Relaxed structures from a DFT study of HfCl4 adsorbed on bare ZrN(100)

They can include metastable forms and reference structures, such as a clean host or a free molecule. Learned potentials proposed many of the starting structures, and made any amorphous part.

A slab (Cl4HfN52Zr52), relaxed in r2SCAN+rVV10 with the first 52 atoms held:
109
Lattice="11.6696 0 0 0 11.6696 0 0 0 28" pbc="T T F"
N 0 0 5
Zr 2.244 0.449 5
N 4.488 0.898 5
Zr 6.732 1.347 5
N 8.977 1.795 5
Zr 11.221 2.244 5
N 1.795 2.693 5
Zr 4.04 3.142 5
N 6.284 3.591 5
Zr 8.528 4.04 5
N 10.772 4.488 5
Zr 1.347 4.937 5
N 3.591 5.386 5
Zr 5.835 5.835 5
N 8.079 6.284 5
Zr 10.323 6.732 5
N 0.898 7.181 5
Zr 3.142 7.63 5
N 5.386 8.079 5
Zr 7.63 8.528 5
N 9.874 8.977 5
Zr 0.449 9.425 5
N 2.693 9.874 5
Zr 4.937 10.323 5
N 7.181 10.772 5
Zr 9.425 11.221 5
Zr 0 0 7.289
N 2.244 0.449 7.289
Zr 4.488 0.898 7.289
N 6.732 1.347 7.289
Zr 8.977 1.795 7.289
N 11.221 2.244 7.289
Zr 1.795 2.693 7.289
N 4.04 3.142 7.289
Zr 6.284 3.591 7.289
N 8.528 4.04 7.289
Zr 10.772 4.488 7.289
N 1.347 4.937 7.289
Zr 3.591 5.386 7.289
N 5.835 5.835 7.289
Zr 8.079 6.284 7.289
N 10.323 6.732 7.289
Zr 0.898 7.181 7.289
N 3.142 7.63 7.289
Zr 5.386 8.079 7.289
N 7.63 8.528 7.289
Zr 9.874 8.977 7.289
N 0.449 9.425 7.289
Zr 2.693 9.874 7.289
N 4.937 10.323 7.289
Zr 7.181 10.772 7.289
N 9.425 11.221 7.289
Zr 2.248 0.453 9.578
N 4.492 0.891 9.612
Zr 6.736 1.327 9.576
N 8.976 1.794 9.618
Zr 11.225 2.24 9.578
N 1.795 2.693 9.597
Zr 4.035 3.145 9.578
N 6.284 3.592 9.618
Zr 8.524 4.059 9.576
N 10.769 4.495 9.612
Zr 1.343 4.932 9.578
N 3.597 5.389 9.612
Zr 5.844 5.855 9.568
N 8.076 6.286 9.62
Zr 10.303 6.742 9.568
N 0.897 7.181 9.618
Zr 3.161 7.634 9.576
N 5.388 8.082 9.621
N 9.872 8.974 9.62
Zr 0.429 9.422 9.576
N 2.694 9.874 9.618
Zr 4.957 10.314 9.568
N 7.184 10.77 9.62
Zr 9.416 11.201 9.568
N 11.663 11.666 9.612
Zr 7.63 8.528 9.761
Zr 0.006 0.015 11.769
Zr 4.473 0.903 11.769
Zr 8.986 1.804 11.771
Zr 1.795 2.693 11.771
Zr 6.274 3.582 11.771
Zr 10.787 4.482 11.769
Zr 3.584 5.37 11.769
N 5.818 5.808 11.848
N 10.35 6.715 11.848
Zr 0.906 7.172 11.771
Zr 2.684 9.884 11.771
N 4.91 10.34 11.848
N 9.442 11.248 11.848
N 2.245 0.451 11.915
N 6.725 1.377 11.867
N 11.223 2.243 11.915
N 4.037 3.143 11.915
N 8.535 4.009 11.867
N 1.345 4.935 11.915
Zr 8.089 6.225 11.883
N 3.111 7.623 11.868
Zr 5.327 8.069 11.883
Zr 9.933 8.987 11.883
N 0.48 9.432 11.867
Zr 7.171 10.831 11.883
N 7.63 8.528 12.013
Hf 7.631 8.528 14.083
Cl 8.112 6.138 14.554
Cl 5.24 8.046 14.554
Cl 10.021 9.009 14.554
Cl 7.15 10.918 14.554

A slab (Cl4HfN52Zr52), relaxed in rev-vdW-DF2 with the first 52 atoms held:
109
Lattice="11.6754 0 0 0 11.6754 0 0 0 28.014" pbc="T T F"
N 0 0 5.003
Zr 2.245 0.449 5.003
N 4.49 0.898 5.003
Zr 6.735 1.348 5.003
N 8.982 1.796 5.003
Zr 11.227 2.245 5.003
N 1.796 2.694 5.003
Zr 4.042 3.144 5.003
N 6.287 3.593 5.003
Zr 8.532 4.042 5.003
N 10.777 4.49 5.003
Zr 1.348 4.939 5.003
N 3.593 5.389 5.003
Zr 5.838 5.838 5.003
N 8.083 6.287 5.003
Zr 10.328 6.735 5.003
N 0.898 7.185 5.003
Zr 3.144 7.634 5.003
N 5.389 8.083 5.003
Zr 7.634 8.532 5.003
N 9.879 8.982 5.003
Zr 0.449 9.43 5.003
N 2.694 9.879 5.003
Zr 4.939 10.328 5.003
N 7.185 10.777 5.003
Zr 9.43 11.227 5.003
Zr 0 0 7.293
N 2.245 0.449 7.293
Zr 4.49 0.898 7.293
N 6.735 1.348 7.293
Zr 8.982 1.796 7.293
N 11.227 2.245 7.293
Zr 1.796 2.694 7.293
N 4.042 3.144 7.293
Zr 6.287 3.593 7.293
N 8.532 4.042 7.293
Zr 10.777 4.49 7.293
N 1.348 4.939 7.293
Zr 3.593 5.389 7.293
N 5.838 5.838 7.293
Zr 8.083 6.287 7.293
N 10.328 6.735 7.293
Zr 0.898 7.185 7.293
N 3.144 7.634 7.293
Zr 5.389 8.083 7.293
N 7.634 8.532 7.293
Zr 9.879 8.982 7.293
N 0.449 9.43 7.293
Zr 2.694 9.879 7.293
N 4.939 10.328 7.293
Zr 7.185 10.777 7.293
N 9.43 11.227 7.293
Zr 2.249 0.453 9.579
N 4.493 0.893 9.617
Zr 6.739 1.329 9.58
N 8.981 1.795 9.62
Zr 11.23 2.242 9.579
N 1.796 2.694 9.606
Zr 4.038 3.147 9.579
N 6.287 3.593 9.62
Zr 8.528 4.06 9.58
N 10.775 4.496 9.617
Zr 1.344 4.936 9.579
N 3.598 5.391 9.617
Zr 5.847 5.858 9.573
N 8.08 6.289 9.621
Zr 10.308 6.745 9.573
N 0.897 7.185 9.62
Zr 3.162 7.638 9.58
N 5.391 8.086 9.621
N 9.877 8.978 9.62
Zr 0.43 9.426 9.58
N 2.695 9.879 9.62
Zr 4.96 10.319 9.573
N 7.187 10.775 9.621
Zr 9.421 11.206 9.573
N 11.67 11.673 9.617
Zr 7.634 8.532 9.75
Zr 0.004 0.013 11.775
Zr 4.477 0.902 11.775
Zr 8.99 1.805 11.775
Zr 1.796 2.694 11.778
Zr 6.278 3.584 11.775
Zr 10.791 4.486 11.775
Zr 3.588 5.375 11.775
Zr 0.907 7.176 11.775
Zr 2.685 9.888 11.775
N 2.246 0.452 11.915
N 6.729 1.377 11.874
N 11.23 2.244 11.915
N 4.038 3.144 11.915
N 8.539 4.012 11.874
N 1.346 4.936 11.915
N 5.821 5.812 11.855
Zr 8.093 6.227 11.883
N 10.354 6.719 11.855
N 3.114 7.627 11.874
Zr 5.329 8.073 11.883
Zr 9.939 8.991 11.883
N 0.478 9.437 11.874
N 4.914 10.345 11.855
Zr 7.175 10.837 11.883
N 9.447 11.252 11.855
N 7.634 8.532 12.01
Hf 7.634 8.532 14.089
Cl 8.116 6.136 14.56
Cl 5.238 8.05 14.559
Cl 10.031 9.013 14.559
Cl 7.154 10.928 14.56

A slab (Cl4HfN52Zr52), relaxed in vdW-DF2 with the first 52 atoms held:
109
Lattice="11.9497 0 0 0 11.9497 0 0 0 28.672" pbc="T T F"
N 0 0 5.12
Zr 2.298 0.46 5.12
N 4.596 0.92 5.12
Zr 6.894 1.379 5.12
N 9.192 1.838 5.12
Zr 11.49 2.298 5.12
N 1.838 2.758 5.12
Zr 4.137 3.217 5.12
N 6.435 3.677 5.12
Zr 8.733 4.137 5.12
N 11.03 4.596 5.12
Zr 1.379 5.056 5.12
N 3.677 5.515 5.12
Zr 5.975 5.975 5.12
N 8.273 6.435 5.12
Zr 10.571 6.894 5.12
N 0.92 7.353 5.12
Zr 3.217 7.813 5.12
N 5.515 8.273 5.12
Zr 7.813 8.733 5.12
N 10.111 9.192 5.12
Zr 0.46 9.651 5.12
N 2.758 10.111 5.12
Zr 5.056 10.571 5.12
N 7.353 11.03 5.12
Zr 9.651 11.49 5.12
Zr 0 0 7.464
N 2.298 0.46 7.464
Zr 4.596 0.92 7.464
N 6.894 1.379 7.464
Zr 9.192 1.838 7.464
N 11.49 2.298 7.464
Zr 1.838 2.758 7.464
N 4.137 3.217 7.464
Zr 6.435 3.677 7.464
N 8.733 4.137 7.464
Zr 11.03 4.596 7.464
N 1.379 5.056 7.464
Zr 3.677 5.515 7.464
N 5.975 5.975 7.464
Zr 8.273 6.435 7.464
N 10.571 6.894 7.464
Zr 0.92 7.353 7.464
N 3.217 7.813 7.464
Zr 5.515 8.273 7.464
N 7.813 8.733 7.464
Zr 10.111 9.192 7.464
N 0.46 9.651 7.464
Zr 2.758 10.111 7.464
N 5.056 10.571 7.464
Zr 7.353 11.03 7.464
N 9.651 11.49 7.464
Zr 2.302 0.466 9.803
Zr 6.897 1.355 9.808
Zr 11.497 2.294 9.803
N 1.839 2.758 9.842
Zr 4.13 3.221 9.803
Zr 8.729 4.161 9.808
Zr 1.375 5.049 9.803
Zr 5.989 6.002 9.806
Zr 10.544 6.908 9.805
Zr 3.242 7.817 9.808
Zr 0.435 9.648 9.808
Zr 5.083 10.557 9.805
Zr 9.638 11.463 9.806
N 4.599 0.912 9.857
N 9.192 1.839 9.863
N 6.434 3.677 9.863
N 11.027 4.604 9.857
N 3.684 5.519 9.857
N 8.27 6.438 9.861
N 0.919 7.354 9.863
N 5.519 8.276 9.861
N 10.107 9.189 9.861
N 2.757 10.111 9.863
N 7.357 11.027 9.861
N 11.942 11.946 9.857
Zr 7.813 8.732 10.037
Zr 0.004 0.024 12.061
Zr 4.572 0.923 12.061
N 6.885 1.412 12.141
Zr 9.207 1.857 12.061
Zr 1.838 2.758 12.067
Zr 6.419 3.659 12.061
N 8.742 4.104 12.141
Zr 11.054 4.592 12.061
Zr 3.673 5.492 12.061
N 5.957 5.945 12.125
N 10.601 6.876 12.125
Zr 0.937 7.338 12.061
N 3.184 7.804 12.141
N 0.493 9.661 12.141
Zr 2.739 10.126 12.061
N 5.026 10.589 12.125
N 9.669 11.52 12.125
N 2.297 0.464 12.182
N 11.494 2.299 12.182
N 4.132 3.216 12.182
N 1.38 5.051 12.182
Zr 8.287 6.35 12.18
Zr 5.431 8.258 12.18
Zr 10.195 9.207 12.18
Zr 7.339 11.114 12.18
N 7.813 8.732 12.362
Hf 7.813 8.732 14.459
Cl 8.319 6.287 14.925
Cl 5.367 8.225 14.925
Cl 10.258 9.241 14.925
Cl 7.302 11.178 14.925
